Relaxed structures: Mg4MnSe4Te

In Mg4MnSe4Te, every Mg atom was replaced by Zn, Hg or Pb. Each began in the structure of Mg4MnSe4Te, and the atoms and the lattice relaxed within its symmetry.

Mg4MnSe4Te (I-4), spin-polarized, relaxed in PBEsol (VASP):
{"group": "I-4", "cell": {"a": 9.491, "c": 5.991}, "sites": [["Mg", "8g", 0.1067, 0.2885, 0.4823], ["Mn", "2a", 0, 0, 0], ["Se", "8g", 0.097, 0.808, 0.2437], ["Te", "2d", 0, 0.5, 0.75]]}

Mg4MnSe4Te (I-4), spin-polarized, relaxed in LDA (our DFT code):
{"group": "I-4", "cell": {"a": 9.38, "c": 5.917}, "sites": [["Mg", "8g", 0.1068, 0.2883, 0.4821], ["Mn", "2a", 0, 0, 0], ["Se", "8g", 0.0967, 0.8088, 0.2426], ["Te", "2d", 0, 0.5, 0.75]]}

Zn4MnSe4Te (I-4), spin-polarized, relaxed in PBEsol (VASP):
{"group": "I-4", "cell": {"a": 9.092, "c": 5.754}, "sites": [["Mn", "2a", 0, 0, 0], ["Se", "8g", 0.1014, 0.8018, 0.2548], ["Te", "2d", 0, 0.5, 0.75], ["Zn", "8g", 0.1046, 0.2931, 0.4836]]}

Zn4MnSe4Te (I-4), spin-polarized, relaxed in LDA (our DFT code):
{"group": "I-4", "cell": {"a": 8.971, "c": 5.674}, "sites": [["Mn", "2a", 0, 0, 0], ["Se", "8g", 0.1011, 0.8024, 0.2543], ["Te", "2d", 0, 0.5, 0.75], ["Zn", "8g", 0.1049, 0.293, 0.4832]]}

Hg4MnSe4Te (I-4), spin-polarized, relaxed in LDA (our DFT code):
{"group": "I-4", "cell": {"a": 9.56, "c": 6.045}, "sites": [["Hg", "8g", 0.1046, 0.291, 0.4815], ["Mn", "2a", 0, 0, 0], ["Se", "8g", 0.0947, 0.8148, 0.2349], ["Te", "2d", 0, 0.5, 0.75]]}

Hg4MnSe4Te (I-4), spin-polarized, relaxed in r2SCAN (our DFT code):
{"group": "I-4", "cell": {"a": 9.784, "c": 6.194}, "sites": [["Hg", "8g", 0.1045, 0.2928, 0.4812], ["Mn", "2a", 0, 0, 0], ["Se", "8g", 0.0961, 0.8121, 0.2399], ["Te", "2d", 0, 0.5, 0.75]]}

Hg4MnSe4Te (I-4), spin-polarized, relaxed in HSE06 (our DFT code):
{"group": "I-4", "cell": {"a": 9.8, "c": 6.202}, "sites": [["Hg", "8g", 0.1042, 0.2927, 0.4841], ["Mn", "2a", 0, 0, 0], ["Se", "8g", 0.0968, 0.8093, 0.2423], ["Te", "2d", 0, 0.5, 0.75]]}

Pb4MnSe4Te (I-4), spin-polarized, relaxed in LDA (our DFT code):
{"group": "I-4", "cell": {"a": 11.41, "c": 4.307}, "sites": [["Mn", "2a", 0, 0, 0], ["Pb", "8g", 0.0937, 0.2897, 0.2699], ["Se", "8g", 0.1273, 0.8483, 0.2362], ["Te", "2d", 0, 0.5, 0.75]]}

Pb4MnSe4Te (I-4), spin-polarized, relaxed in r2SCAN (our DFT code):
{"group": "I-4", "cell": {"a": 11.738, "c": 4.417}, "sites": [["Mn", "2a", 0, 0, 0], ["Pb", "8g", 0.0914, 0.2864, 0.2906], ["Se", "8g", 0.1291, 0.8451, 0.226], ["Te", "2d", 0, 0.5, 0.75]]}

Pb4MnSe4Te (I-4), spin-polarized, relaxed in HSE06 (our DFT code):
{"group": "I-4", "cell": {"a": 11.756, "c": 4.405}, "sites": [["Mn", "2a", 0, 0, 0], ["Pb", "8g", 0.0905, 0.2864, 0.2882], ["Se", "8g", 0.1301, 0.8441, 0.2275], ["Te", "2d", 0, 0.5, 0.75]]}
